Relaxed surfaces of Al2Ti7O15 (C2/m)

Miller indices refer to the conventional cell with roughly a = 17.7 Å, b = 3.0 Å, c = 9.4 Å, beta = 98.7°. A slab's termination, or an adsorbate's site, needn't be the most stable one. Unless it was free, the lattice is the bulk crystal's, which may come from another functional.

A (31-2) slab (10 Al, 75 O and 35 Ti atoms, net moment 12 μB), relaxed in r2SCAN:
120
Lattice="10.0669 0 0 -3.8834 10.4546 0 0 0 26.7093" pbc="T T F"
O 8.718 1.786 7.521
O 4.413 4.249 7.481
O 1.217 0.713 7.805
O -0.674 9.136 7.939
O 4.685 7.111 8.087
O 2.164 8.164 8.162
Ti 0.223 2.292 8.251
Ti 3.781 2.826 8.42
O 6.871 5.276 8.412
Al 1.732 6.433 8.522
Ti 0.904 9.623 8.532
O 1.976 3.173 8.742
O -0.569 4.085 8.718
Ti 5.125 5.441 8.714
Ti -2.437 9.584 8.658
Ti 4.02 8.622 8.845
O 4.292 1.056 8.88
Al 7.937 1.41 9.025
O 3.025 10.443 9.09
Ti -1.538 5.688 9.163
O 5.666 9.52 9.171
O 0.237 6.647 9.51
O -2.387 7.617 9.525
O 2.901 5.712 9.732
O -0.458 1.662 9.927
O 4.638 3.675 9.942
O 7.281 2.729 9.964
O -2.018 10.334 10.342
O 0.823 9.24 10.438
Ti 2.576 3.897 10.524
Ti -0.98 3.576 10.625
O 3.496 8.278 10.586
O 5.42 6.255 10.691
Ti 3.596 0.537 10.763
Al 5.879 2.896 10.952
O -1.95 5.29 11.032
Al 0.382 7.573 10.993
Ti 6.171 10.343 10.972
O 0.73 4.174 11.183
Ti 7.17 7.063 11.202
Ti 2.704 10.025 11.152
O 2.816 2.233 11.44
Ti 3.756 6.581 11.441
O 5.416 1.252 11.508
O 8.201 0.291 11.679
O -1.08 7.801 11.928
O 6.297 8.661 11.883
O 1.631 6.852 12.05
O 3.322 4.791 12.288
O 5.985 3.868 12.396
O 8.583 2.975 12.487
O 0.52 0.972 12.595
O 3.35 0.013 12.784
Ti 1.308 4.998 12.865
O 2.025 9.477 12.91
Ti 7.813 4.689 12.97
O 4.072 7.401 13.138
Ti 2.153 1.63 13.179
Al -0.986 8.822 13.342
Ti 8.755 1.197 13.355
Al 4.545 4.028 13.367
O 6.813 6.425 13.355
Ti 5.289 0.765 13.53
O -0.513 5.449 13.571
Ti 5.813 8.16 13.739
O 1.534 3.373 13.799
Ti 2.25 7.851 13.844
O 4.092 2.382 13.925
O 6.922 1.423 14.114
O 5.043 9.875 14.222
O -2.426 8.981 14.313
O 0.237 8.058 14.422
O 1.928 5.998 14.659
O 7.329 4.188 14.827
O 4.639 5.048 14.781
O -0.759 2.103 15.03
O 2.026 1.143 15.201
O 4.626 0.162 15.269
Ti -0.198 6.268 15.268
Ti 6.456 5.787 15.507
O 2.828 8.675 15.526
Ti 0.855 2.825 15.557
Ti 7.455 2.507 15.737
Al 3.177 5.276 15.716
O 5.509 7.559 15.677
Al -2.32 9.954 15.757
Ti 3.847 1.858 15.946
O -1.861 6.595 16.019
O 0.063 4.571 16.123
Ti 4.539 9.273 16.084
Ti 0.983 8.952 16.185
O 2.736 3.609 16.272
O 5.576 2.515 16.368
O -3.722 10.12 16.746
O 7.9 0.733 16.783
O -1.079 9.175 16.767
O 0.658 7.138 16.978
O 5.946 5.232 17.184
O 3.322 6.202 17.199
O 7.96 3.33 17.539
Ti 5.097 7.162 17.546
O 0.534 2.407 17.619
Al 9.572 0.985 17.685
O 3.15 1.338 17.829
Ti -0.461 4.228 17.864
Ti -1.567 7.409 17.996
O 4.128 8.765 17.992
O 1.582 9.676 17.968
Ti 5.996 3.265 18.052
Ti 2.655 3.227 18.177
Al 1.827 6.416 18.188
O 6.754 7.574 18.297
Ti -0.222 10.024 18.289
Ti 7.219 0.103 18.459
O 1.395 4.685 18.547
O -1.126 5.738 18.622
O 4.232 3.713 18.77
O 6.225 1.681 18.904
O 8.791 0.609 19.189
O -0.854 8.601 19.229

A (31-3) slab (10 Al, 75 O and 35 Ti atoms, net moment 16 μB), relaxed in r2SCAN with the first 51 atoms held:
120
Lattice="10.0669 0 0 4.8712 11.8921 0 0 0 26.7025" pbc="T T F"
O 3.325 2.726 11.25
Ti 6.13 4.946 11.261
O 8.935 7.165 11.272
Ti 2.656 4.566 11.486
O 11.528 6.245 11.519
O 9.404 9.883 11.53
O 12.104 9.004 11.812
O 5.366 0.8 11.944
Al 10.354 2.157 11.899
O 4.276 5.345 11.889
O 4.682 8.112 12.069
Ti 7.388 10.197 12.123
Ti 13.936 9.903 12.253
O 12.943 11.716 12.306
Ti 7.078 1.637 12.359
Ti 3.56 1.342 12.489
O 6.265 3.427 12.544
O 6.671 6.194 12.723
Al 10.66 9.383 12.713
O 5.581 10.739 12.668
O 8.91 2.536 12.801
O 1.544 1.657 13.083
O 9.486 5.295 13.094
Ti 8.292 6.973 13.127
O 2.012 4.375 13.34
Ti 4.817 6.594 13.351
O 7.623 8.813 13.362
Ti 11.41 6.215 13.576
O 10.215 7.894 13.609
O 8.091 11.531 13.62
O 10.792 10.653 13.902
O 4.054 2.449 14.034
Al 9.042 3.805 13.989
O 2.964 6.994 13.979
O 13.437 9.761 14.159
Ti 6.075 11.846 14.213
Ti 12.624 11.551 14.343
O 6.759 1.472 14.396
Ti 5.765 3.286 14.449
Ti 2.247 2.991 14.579
O 4.953 5.076 14.634
O 9.465 0.496 14.758
O 5.359 7.843 14.813
Al 9.348 11.032 14.803
O 7.598 4.184 14.891
O 10.298 3.305 15.173
O 8.174 6.943 15.184
Ti 6.979 8.622 15.217
O 10.767 6.024 15.43
Ti 3.505 8.243 15.441
O 6.31 10.462 15.452
O 11.918 6.581 7.471
O 4.937 6.409 7.622
O 7.248 4.685 7.997
Ti 10.284 6.877 8.175
Ti 6.642 6.307 8.271
O 8.297 7.462 8.278
Al 3.345 6.189 8.38
O 9.25 2.879 8.563
O 2.102 2.05 8.939
Ti 10.898 3.475 9.009
O 4.615 1.111 9.165
O 2.944 4.593 9.231
O 10.188 5.391 9.17
Ti 7.595 3.323 9.337
Ti 3.953 2.811 9.489
O 10.666 8.136 9.479
Al 1.66 0.481 9.722
O 3.397 7.431 9.682
O 5.602 3.635 9.777
O 11.59 11.178 9.856
O 6.119 6.534 10.018
Ti 8.702 8.539 10.001
O 4.186 10.08 10.235
Ti 5.084 8.41 10.309
Ti 9.908 11.654 10.334
Ti 13.278 11.76 10.424
O 7.592 1.766 10.464
O 6.884 9.16 10.47
O 10.231 0.901 10.645
Al 12.004 7.755 10.599
O 8.031 4.513 10.689
O 10.821 3.646 11.008
O 7.749 11.876 10.978
Ti 9.653 5.383 11.087
Ti 10.061 7.796 15.606
O 1.893 1.312 15.712
O 8.896 9.54 15.675
O 11.683 8.644 15.997
O 4.601 0.39 16.061
O 2.669 4.04 16.122
Al 7.662 5.444 16.082
O 12.115 11.383 16.213
Ti 6.484 1.318 16.278
Ti 9.805 1.526 16.345
O 5.442 3.125 16.422
Ti 11.038 4.653 16.735
Ti 4.529 4.77 16.682
O 3.619 6.711 16.651
O 8.125 1.999 16.845
Al 3.106 0.823 16.976
O 4.028 9.555 16.975
O 6.266 5.821 17.056
O 9.011 5.085 17.189
Ti 5.688 10.378 17.219
O 6.826 8.644 17.389
O 0.166 0.201 17.516
O 9.525 7.808 17.515
Ti 12.119 9.682 17.484
Ti 8.82 9.737 17.664
O 7.54 11.158 17.768
O 10.465 10.308 18.146
Al 6.434 7.112 18.304
O 3.93 4.911 18.352
O 11.237 5.613 18.354
Ti 9.431 6.314 18.486
Ti 3.343 6.741 18.454
O 12.342 8.294 18.644
O 4.895 7.344 19.084
O 7.85 6.651 19.271

A (31-2) slab (10 Al, 75 O and 35 Ti atoms, net moment 16 μB), relaxed in r2SCAN:
120
Lattice="10.0669 0 0 -3.8834 10.4546 0 0 0 26.4635" pbc="T T F"
O 3.095 4.689 7.372
O 6.057 4.119 7.46
O 0.453 0.988 7.739
O 8.657 3.095 7.704
O 3.409 0.039 7.991
O 2.018 9.472 8.037
Ti 1.442 4.855 8.057
Ti 7.596 4.601 8.211
Ti 2.101 1.423 8.345
Al 4.508 4.115 8.252
O 4.162 7.626 8.402
Al -0.89 8.793 8.401
Ti 8.892 1.503 8.531
O -0.451 5.536 8.609
O 6.891 6.434 8.6
Ti 5.243 0.65 8.688
O 4.142 2.423 8.836
O 6.936 1.422 9.035
O 1.439 3.257 8.99
Ti 2.516 8.03 9.005
Ti 5.871 8.033 9.068
O -2.39 9.01 9.398
O 5.056 9.958 9.466
O 1.991 6.063 9.621
O 0.294 8.074 9.597
O 4.656 5.062 9.793
O 7.291 4.137 9.97
O -0.78 2.153 10.24
O 2.054 1.176 10.342
Ti -0.15 6.229 10.259
O 4.702 0.239 10.427
Ti 6.414 5.871 10.464
Al 3.197 5.271 10.737
O 2.795 8.699 10.69
Ti 7.366 2.326 10.824
Ti 0.882 2.872 10.774
Ti 3.975 2.034 10.869
O 5.508 7.664 10.928
Al -2.28 9.979 10.866
O -1.817 6.595 11.061
Ti 4.581 9.499 11.169
O 0.194 4.624 11.252
O 2.767 3.644 11.375
Ti 0.922 9.041 11.395
O 5.547 2.695 11.569
O 7.579 0.627 11.809
O -3.699 10.198 11.877
O -1.054 9.271 11.972
O 0.625 7.166 12.099
O 3.327 6.278 12.165
O 5.961 5.342 12.347
O 7.964 3.327 12.514
O 3.357 1.463 12.741
O 0.738 2.373 12.745
Ti 5.168 7.051 12.814
Ti -1.383 7.333 12.853
Ti -0.477 4.001 13.025
Al 1.89 6.452 13.143
O 1.494 9.854 13.083
Ti 6.13 3.592 13.232
O 4.188 8.82 13.232
Al 0.302 0.733 13.32
Ti 2.67 3.184 13.438
O 6.882 7.785 13.381
Ti 7.092 0.133 13.649
Ti -0.308 10.307 13.611
O 1.455 4.811 13.718
O -1.164 5.722 13.723
O 4.296 3.858 13.95
O 6.299 1.842 14.117
O 8.933 0.907 14.298
O 1.568 0.019 14.365
O -0.637 8.368 14.492
O 2.009 7.442 14.586
O 4.68 6.558 14.654
O 6.713 4.489 14.895
O -0.574 3.541 15.088
Ti -2.612 8.598 15.069
O 1.999 2.561 15.212
Ti 3.795 8.14 15.295
O 4.01 0.589 15.403
O 2.869 9.975 15.536
Ti 4.893 4.859 15.64
Ti -1.782 5.151 15.595
Al 0.59 7.66 15.598
Al 9.063 1.913 15.727
Ti 1.311 4.313 15.689
O 5.582 8.94 15.773
Ti 5.845 1.313 16
O -2.51 6.946 16.037
O 0.138 6.009 16.121
Ti 2.342 0.955 16.205
O 2.973 5.032 16.223
O 4.969 3.048 16.494
O 7.604 2.123 16.671
O 0.202 1.122 16.842
O -1.985 9.566 16.867
O 3.32 7.681 16.998
O 0.699 8.629 17.065
O 5.324 5.763 17.428
Ti 2.505 9.607 17.396
O 0.754 3.927 17.473
Ti 5.86 9.609 17.459
O 8.117 4.762 17.628
Ti 7.016 6.535 17.776
O 5.369 0.75 17.864
O 2.643 1.649 17.855
Ti 3.368 5.681 17.933
Ti 0.091 5.762 18.118
Al -0.801 8.846 18.062
O 4.214 10.013 18.061
Al 7.752 3.07 18.211
Ti 4.663 2.584 18.252
Ti 0.75 2.329 18.407
O 6.358 8.168 18.427
O -1.216 7.146 18.473
O 1.739 6.196 18.724
O 3.603 4.089 18.759
O 6.203 3.066 19.003
O -0.902 2.496 19.091
